Relaxed structures from a DFT study of the gas-phase silylation MoO2F2 + SiHCl3 → MoO2(SiCl3)F + HF

They can include metastable forms and fragments. Learned potentials proposed many of the starting structures.

A free molecule (3 Cl, 1 F, 1 Mo, 2 O and 1 Si atoms, singlet), relaxed in ωB97X-D3(BJ):
8
pbc="F F F"
Mo -0.074 -0.575 -1.23
Cl -1.428 -0.277 2.208
Si 0.068 0.494 1.066
Cl -0.247 2.49 0.833
Cl 1.852 0.179 1.964
F -1.702 -0.248 -2.041
O 0.265 -2.158 -0.847
O 1.267 0.095 -1.952

The products' complex (3 Cl, 2 F, 1 H, 1 Mo, 2 O and 1 Si atoms, singlet), relaxed in ωB97X-D3(BJ):
10
pbc="F F F"
Mo -0.406 -0.5 -1.215
F -1.982 0.051 0.589
F -1.868 0.323 -2.007
O 0.88 -0.393 -2.268
O -0.533 -2.101 -0.783
Cl 0.244 0.134 2.524
Si 1.079 0.425 0.639
H -1.554 0.007 1.438
Cl 1.21 2.44 0.375
Cl 2.929 -0.384 0.709
